Relaxed structures: R-3m RbTmS2(0001) on Fd-3m C(111)

6 cells of RbTmS2(0001) on 14 of C(111), with [1-100] along [2-31]; the film is strained by −3.5% and −3.5% in the plane and +2.1% along its normal. The learned potential PET-MAD placed the film on the substrate, for up to three pairs of terminations. DFT then relaxed up to 6 Å on each side of the interface, with the rest of the substrate held and the rest of the film rigid, and the same atoms of each slab alone.

The interface (196 C, 14 H, 18 Rb, 36 S and 18 Tm atoms), relaxed in r2SCAN+rVV10:
282
Lattice="-1.2582 6.5379 0 -11.324 -2.1793 0 0 0 53.76" pbc="T T F"
H -10.064 -1.453 6.779
H -7.548 -1.453 6.779
H -11.322 0.726 6.779
H -8.806 0.726 6.779
H -6.29 0.726 6.779
H -3.773 0.726 6.779
H -1.257 0.726 6.779
H -10.064 2.905 6.779
H -7.548 2.905 6.779
H -5.031 2.905 6.779
H -2.515 2.905 6.779
H -6.29 5.085 6.779
H -3.773 5.085 6.779
H -1.257 5.085 6.779
C -10.065 -1.453 7.879
C -7.549 -1.453 7.879
C -11.324 0.726 7.879
C -8.807 0.726 7.879
C -6.291 0.726 7.879
C -3.774 0.726 7.879
C -1.258 0.726 7.879
C -10.065 2.905 7.879
C -7.549 2.905 7.879
C -5.032 2.905 7.879
C -2.516 2.905 7.879
C -6.291 5.085 7.879
C -3.774 5.085 7.879
C -1.258 5.085 7.879
C -11.323 -0.727 8.363
C -8.807 -0.727 8.363
C -6.29 -0.727 8.363
C -10.065 1.452 8.363
C -7.549 1.452 8.363
C -5.032 1.452 8.363
C -2.516 1.452 8.363
C -11.323 3.632 8.363
C -8.807 3.632 8.363
C -6.291 3.631 8.363
C -3.774 3.632 8.363
C -1.258 3.631 8.363
C -5.032 5.811 8.363
C -2.516 5.811 8.363
C -11.324 -0.727 9.905
C -8.807 -0.727 9.905
C -6.291 -0.727 9.905
C -3.775 -0.727 9.905
C -10.066 1.453 9.905
C -7.549 1.452 9.905
C -5.033 1.453 9.905
C -2.516 1.452 9.905
C -11.324 3.632 9.905
C -8.807 3.632 9.905
C -6.291 3.632 9.905
C -3.775 3.632 9.905
C -1.258 3.632 9.905
C -2.516 5.811 9.905
C -10.066 -0.001 10.417
C -7.549 -0.001 10.417
C -5.033 -0.001 10.417
C -2.516 -0.001 10.417
C 0 0 10.417
C -11.324 2.179 10.417
C -8.807 2.179 10.417
C -6.291 2.179 10.417
C -3.774 2.179 10.417
C -1.258 2.179 10.417
C -10.066 4.358 10.417
C -7.549 4.358 10.417
C -5.033 4.358 10.417
C -2.516 4.358 10.417
C -10.066 0 11.955
C -7.549 0 11.955
C -5.033 0 11.955
C -2.517 0 11.955
C 0 0 11.955
C -11.324 2.179 11.955
C -8.808 2.179 11.955
C -6.291 2.179 11.955
C -3.775 2.179 11.955
C -1.258 2.179 11.955
C -10.066 4.359 11.955
C -7.549 4.359 11.955
C -5.033 4.359 11.955
C -2.517 4.359 11.955
C -10.066 -1.453 12.469
C -7.549 -1.453 12.469
C -11.324 0.726 12.469
C -8.808 0.726 12.469
C -6.291 0.726 12.469
C -3.775 0.726 12.469
C -1.258 0.726 12.469
C -10.066 2.906 12.469
C -7.549 2.906 12.469
C -5.033 2.906 12.469
C -2.517 2.906 12.469
C -6.291 5.085 12.469
C -3.775 5.085 12.469
C -1.258 5.085 12.469
C -10.066 -1.453 14.01
C -7.549 -1.453 14.01
C -11.324 0.726 14.01
C -8.808 0.726 14.01
C -6.291 0.726 14.01
C -3.775 0.726 14.01
C -1.258 0.726 14.01
C -10.066 2.906 14.01
C -7.549 2.906 14.01
C -5.033 2.906 14.01
C -2.517 2.906 14.01
C -6.291 5.085 14.01
C -3.775 5.085 14.01
C -1.258 5.085 14.01
C -11.324 -0.726 14.523
C -8.808 -0.726 14.523
C -6.291 -0.726 14.523
C -3.775 -0.726 14.523
C -10.066 1.453 14.523
C -7.549 1.453 14.523
C -5.033 1.453 14.523
C -2.517 1.453 14.523
C -11.324 3.632 14.523
C -8.808 3.632 14.523
C -6.291 3.632 14.523
C -3.775 3.632 14.523
C -1.258 3.632 14.523
C -2.517 5.811 14.523
C -11.324 -0.726 16.064
C -8.808 -0.726 16.064
C -6.291 -0.726 16.064
C -3.775 -0.726 16.064
C -10.066 1.453 16.064
C -7.549 1.453 16.064
C -5.033 1.453 16.064
C -2.517 1.453 16.064
C -11.324 3.632 16.064
C -8.808 3.632 16.064
C -6.291 3.632 16.064
C -3.775 3.632 16.064
C -1.258 3.632 16.064
C -2.517 5.811 16.064
C -10.066 0 16.578
C -7.549 0 16.578
C -5.033 0 16.578
C -2.517 0 16.578
C 0 0 16.578
C -11.324 2.179 16.578
C -8.808 2.179 16.578
C -6.291 2.179 16.578
C -3.775 2.179 16.578
C -1.258 2.179 16.578
C -10.066 4.359 16.578
C -7.549 4.359 16.578
C -5.033 4.359 16.578
C -2.517 4.359 16.578
C -10.068 -0.002 18.139
C -7.549 -0.003 18.143
C -5.033 -0.001 18.127
C -2.516 0.001 18.136
C 0 0.002 18.129
C -11.324 2.178 18.132
C -8.809 2.179 18.145
C -6.294 2.178 18.134
C -3.777 2.176 18.132
C -1.258 2.178 18.137
C -10.065 4.361 18.124
C -7.549 4.358 18.128
C -5.033 4.358 18.139
C -2.515 4.357 18.145
C -10.066 -1.456 18.606
C -11.329 0.722 18.623
C -8.811 0.72 18.644
C -6.287 0.722 18.62
C -3.777 0.723 18.606
C -1.257 0.73 18.625
C -10.066 2.913 18.605
C -7.552 2.912 18.617
C -5.037 2.902 18.61
C -2.513 2.9 18.629
C -8.804 5.081 18.61
C -6.292 5.084 18.613
C -3.775 5.09 18.621
C -1.255 5.09 18.605
C -3.775 0.722 20.249
C -10.067 -1.454 20.264
C -7.549 -1.452 20.276
C -11.326 0.721 20.27
C -8.807 0.728 20.347
C -6.3 0.723 20.302
C -1.262 0.725 20.297
C -10.065 2.897 20.311
C -7.55 2.897 20.306
C -5.033 2.907 20.298
C -2.52 2.9 20.31
C -6.293 5.082 20.291
C -1.262 5.081 20.31
C -3.777 5.077 20.361
C -5.036 1.451 20.511
C -11.324 3.628 20.527
C -8.808 3.626 20.538
C -11.318 -0.733 20.607
C -8.808 -0.732 20.582
C -6.295 -0.728 20.603
C -2.53 1.44 20.629
C -10.073 1.451 20.629
C -6.291 3.628 20.564
C -3.775 3.625 20.628
C -1.26 3.633 20.586
C -5.036 5.81 20.572
C -2.519 5.807 20.568
C -7.546 1.452 20.679
Rb -8.898 0.614 23.336
Rb -5.134 1.351 23.34
Rb -1.337 2.184 23.285
S -8.468 -1.539 25.61
S -4.7 -0.809 25.601
S -0.922 -0.067 25.581
S -10.987 1.385 25.608
S -7.217 2.101 25.608
S -3.443 2.834 25.595
Tm -10.569 -0.813 27.073
Tm -6.792 -0.09 27.082
Tm -3.016 0.642 27.066
Tm -9.312 2.838 27.074
Tm -5.538 3.565 27.065
Tm -1.766 4.3 27.056
S -8.893 0.652 28.613
S -5.114 1.381 28.608
S -1.346 2.113 28.603
S -11.412 3.552 28.611
S -7.629 4.275 28.617
S -3.857 5.007 28.606
Rb -8.47 -1.528 30.98
Rb -4.696 -0.802 30.98
Rb -0.921 -0.075 30.98
Rb -10.987 1.377 30.98
Rb -7.212 2.104 30.98
Rb -3.438 2.83 30.98
S -10.567 -0.802 33.351
S -6.793 -0.075 33.351
S -3.018 0.651 33.351
S -9.309 2.83 33.351
S -5.534 3.557 33.351
S -1.76 4.283 33.351
Tm -8.889 0.651 34.865
Tm -5.115 1.377 34.865
Tm -1.34 2.104 34.865
Tm -11.406 3.557 34.865
Tm -7.631 4.283 34.865
Tm -3.856 5.01 34.865
S -8.47 -1.528 36.379
S -4.696 -0.802 36.379
S -0.921 -0.075 36.379
S -10.987 1.378 36.379
S -7.212 2.104 36.379
S -3.437 2.83 36.379
Rb -10.568 -0.802 38.748
Rb -6.793 -0.075 38.748
Rb -3.018 0.651 38.748
Rb -9.309 2.83 38.748
Rb -5.535 3.557 38.748
Rb -1.76 4.283 38.748
S -8.891 0.646 41.095
S -5.116 1.372 41.095
S -1.341 2.099 41.095
S -11.41 3.564 41.087
S -7.636 4.291 41.087
S -3.861 5.017 41.087
Tm -8.472 -1.544 42.658
Tm -4.697 -0.818 42.658
Tm -0.923 -0.092 42.658
Tm -10.994 1.388 42.653
Tm -7.219 2.115 42.653
Tm -3.445 2.841 42.653
S -10.568 -0.812 44.203
S -6.794 -0.086 44.203
S -3.019 0.641 44.203
S -9.313 2.843 44.203
S -5.538 3.569 44.203
S -1.764 4.296 44.203
Rb -8.895 0.665 46.307
Rb -5.12 1.391 46.307
Rb -1.346 2.118 46.307

The slab of Fd-3m C(111) alone (196 C and 14 H atoms), relaxed in r2SCAN+rVV10:
210
Lattice="-1.2582 6.5379 0 -11.324 -2.1793 0 0 0 28" pbc="T T F"
H -10.064 -1.453 7.021
H -7.548 -1.453 7.021
H -11.322 0.726 7.021
H -8.806 0.726 7.021
H -6.29 0.726 7.021
H -3.773 0.726 7.021
H -1.257 0.726 7.021
H -10.064 2.905 7.021
H -7.548 2.905 7.021
H -5.031 2.905 7.021
H -2.515 2.905 7.021
H -6.29 5.085 7.021
H -3.773 5.085 7.021
H -1.257 5.085 7.021
C -10.065 -1.453 8.121
C -7.549 -1.453 8.121
C -11.324 0.726 8.121
C -8.807 0.726 8.121
C -6.291 0.726 8.121
C -3.774 0.726 8.121
C -1.258 0.726 8.121
C -10.065 2.905 8.121
C -7.549 2.905 8.121
C -5.032 2.905 8.121
C -2.516 2.905 8.121
C -6.291 5.085 8.121
C -3.774 5.085 8.121
C -1.258 5.085 8.121
C -11.323 -0.727 8.605
C -8.807 -0.727 8.605
C -6.29 -0.727 8.605
C -10.065 1.452 8.605
C -7.549 1.452 8.605
C -5.032 1.452 8.605
C -2.516 1.452 8.605
C -11.323 3.632 8.605
C -8.807 3.632 8.605
C -6.291 3.631 8.605
C -3.774 3.632 8.605
C -1.258 3.631 8.605
C -5.032 5.811 8.605
C -2.516 5.811 8.605
C -11.324 -0.727 10.147
C -8.807 -0.727 10.147
C -6.291 -0.727 10.147
C -3.775 -0.727 10.147
C -10.066 1.453 10.147
C -7.549 1.452 10.147
C -5.033 1.453 10.147
C -2.516 1.452 10.147
C -11.324 3.632 10.147
C -8.807 3.632 10.147
C -6.291 3.632 10.147
C -3.775 3.632 10.147
C -1.258 3.632 10.147
C -2.516 5.811 10.147
C -10.066 -0.001 10.66
C -7.549 -0.001 10.66
C -5.033 -0.001 10.66
C -2.516 -0.001 10.66
C 0 0 10.66
C -11.324 2.179 10.66
C -8.807 2.179 10.66
C -6.291 2.179 10.66
C -3.774 2.179 10.66
C -1.258 2.179 10.66
C -10.066 4.358 10.66
C -7.549 4.358 10.66
C -5.033 4.358 10.66
C -2.516 4.358 10.66
C -10.066 0 12.197
C -7.549 0 12.197
C -5.033 0 12.197
C -2.517 0 12.197
C 0 0 12.197
C -11.324 2.179 12.197
C -8.808 2.179 12.197
C -6.291 2.179 12.197
C -3.775 2.179 12.197
C -1.258 2.179 12.197
C -10.066 4.359 12.197
C -7.549 4.359 12.197
C -5.033 4.359 12.197
C -2.517 4.359 12.197
C -10.066 -1.453 12.711
C -7.549 -1.453 12.711
C -11.324 0.726 12.711
C -8.808 0.726 12.711
C -6.291 0.726 12.711
C -3.775 0.726 12.711
C -1.258 0.726 12.711
C -10.066 2.906 12.711
C -7.549 2.906 12.711
C -5.033 2.906 12.711
C -2.517 2.906 12.711
C -6.291 5.085 12.711
C -3.775 5.085 12.711
C -1.258 5.085 12.711
C -10.066 -1.453 14.252
C -7.549 -1.453 14.252
C -11.324 0.726 14.252
C -8.808 0.726 14.252
C -6.291 0.726 14.252
C -3.775 0.726 14.252
C -1.258 0.726 14.252
C -10.066 2.906 14.252
C -7.549 2.906 14.252
C -5.033 2.906 14.252
C -2.517 2.906 14.252
C -6.291 5.085 14.252
C -3.775 5.085 14.252
C -1.258 5.085 14.252
C -11.324 -0.726 14.766
C -8.808 -0.726 14.766
C -6.291 -0.726 14.766
C -3.775 -0.726 14.766
C -10.066 1.453 14.766
C -7.549 1.453 14.766
C -5.033 1.453 14.766
C -2.517 1.453 14.766
C -11.324 3.632 14.766
C -8.808 3.632 14.766
C -6.291 3.632 14.766
C -3.775 3.632 14.766
C -1.258 3.632 14.766
C -2.517 5.811 14.766
C -11.324 -0.726 16.307
C -8.808 -0.726 16.307
C -6.291 -0.726 16.307
C -3.775 -0.726 16.307
C -10.066 1.453 16.307
C -7.549 1.453 16.307
C -5.033 1.453 16.307
C -2.517 1.453 16.307
C -11.324 3.632 16.307
C -8.808 3.632 16.307
C -6.291 3.632 16.307
C -3.775 3.632 16.307
C -1.258 3.632 16.307
C -2.517 5.811 16.307
C -10.066 0 16.82
C -7.549 0 16.82
C -5.033 0 16.82
C -2.517 0 16.82
C 0 0 16.82
C -11.324 2.179 16.82
C -8.808 2.179 16.82
C -6.291 2.179 16.82
C -3.775 2.179 16.82
C -1.258 2.179 16.82
C -10.066 4.359 16.82
C -7.549 4.359 16.82
C -5.033 4.359 16.82
C -2.517 4.359 16.82
C -10.07 -0.001 18.376
C -7.552 -0.002 18.377
C -5.04 -0.001 18.378
C -2.523 0.003 18.378
C -0.008 0 18.376
C -11.331 2.179 18.376
C -8.816 2.18 18.377
C -6.298 2.179 18.374
C -3.777 2.181 18.378
C -1.264 2.179 18.377
C -10.071 4.357 18.376
C -7.555 4.357 18.376
C -5.04 4.354 18.377
C -2.522 4.359 18.377
C -10.072 -1.455 18.858
C -7.555 -1.454 18.859
C -11.329 0.724 18.858
C -8.81 0.726 18.855
C -6.296 0.727 18.861
C -3.783 0.728 18.861
C -1.265 0.727 18.863
C -10.073 2.905 18.86
C -7.556 2.904 18.858
C -5.039 2.901 18.86
C -2.519 2.907 18.862
C -6.297 5.084 18.859
C -3.783 5.086 18.857
C -1.264 5.086 18.861
C -10.064 -1.445 20.544
C -7.545 -1.447 20.542
C -11.324 0.735 20.548
C -8.808 0.73 20.55
C -6.292 0.733 20.545
C -3.776 0.732 20.547
C -1.257 0.734 20.544
C -10.064 2.911 20.548
C -7.549 2.909 20.545
C -5.032 2.911 20.546
C -2.517 2.911 20.543
C -6.29 5.089 20.539
C -3.774 5.093 20.545
C -1.256 5.093 20.543
C -11.323 -0.718 20.81
C -8.805 -0.722 20.816
C -6.288 -0.719 20.81
C -3.776 -0.72 20.811
C -10.064 1.459 20.816
C -7.551 1.457 20.814
C -5.034 1.459 20.81
C -2.517 1.458 20.808
C -11.321 3.639 20.809
C -8.806 3.638 20.811
C -6.291 3.636 20.809
C -3.775 3.639 20.808
C -1.26 3.64 20.809
C -2.515 5.819 20.809

The strained slab of R-3m RbTmS2(0001) alone (18 Rb, 36 S and 18 Tm atoms), relaxed in r2SCAN+rVV10:
72
Lattice="-1.2582 6.5379 0 -11.324 -2.1793 0 0 0 36" pbc="T T F"
Rb -8.84 0.666 6.676
Rb -5.065 1.393 6.676
Rb -1.29 2.119 6.676
S -8.418 -1.526 8.721
S -4.644 -0.799 8.721
S -0.869 -0.073 8.721
S -10.94 1.409 8.73
S -7.165 2.135 8.73
S -3.391 2.862 8.73
Tm -10.515 -0.802 10.231
Tm -6.74 -0.076 10.231
Tm -2.965 0.65 10.231
Tm -9.263 2.865 10.234
Tm -5.488 3.591 10.234
Tm -1.714 4.317 10.234
S -8.841 0.673 11.734
S -5.067 1.399 11.734
S -1.292 2.126 11.734
S -11.356 3.569 11.744
S -7.581 4.295 11.744
S -3.807 5.022 11.744
Rb -8.421 -1.511 14.116
Rb -4.647 -0.784 14.116
Rb -0.872 -0.058 14.116
Rb -10.938 1.395 14.116
Rb -7.163 2.121 14.116
Rb -3.388 2.848 14.116
S -10.518 -0.784 16.486
S -6.743 -0.058 16.486
S -2.969 0.669 16.486
S -9.26 2.848 16.486
S -5.485 3.575 16.486
S -1.71 4.301 16.486
Tm -8.84 0.668 18
Tm -5.065 1.395 18
Tm -1.291 2.121 18
Tm -11.357 3.574 18
Tm -7.582 4.301 18
Tm -3.807 5.027 18
S -8.421 -1.511 19.514
S -4.646 -0.784 19.514
S -0.872 -0.058 19.514
S -10.938 1.395 19.514
S -7.163 2.121 19.514
S -3.388 2.848 19.514
Rb -10.518 -0.784 21.883
Rb -6.744 -0.058 21.883
Rb -2.969 0.668 21.883
Rb -9.26 2.848 21.883
Rb -5.485 3.574 21.883
Rb -1.711 4.301 21.883
S -8.841 0.663 24.23
S -5.067 1.39 24.23
S -1.292 2.116 24.23
S -11.361 3.582 24.222
S -7.586 4.308 24.222
S -3.812 5.035 24.222
Tm -8.423 -1.527 25.793
Tm -4.648 -0.8 25.793
Tm -0.874 -0.074 25.793
Tm -10.945 1.406 25.788
Tm -7.17 2.133 25.788
Tm -3.395 2.859 25.788
S -10.519 -0.795 27.338
S -6.744 -0.068 27.338
S -2.97 0.658 27.338
S -9.264 2.86 27.338
S -5.489 3.587 27.338
S -1.714 4.313 27.338
Rb -8.846 0.683 29.443
Rb -5.071 1.409 29.443
Rb -1.296 2.135 29.443
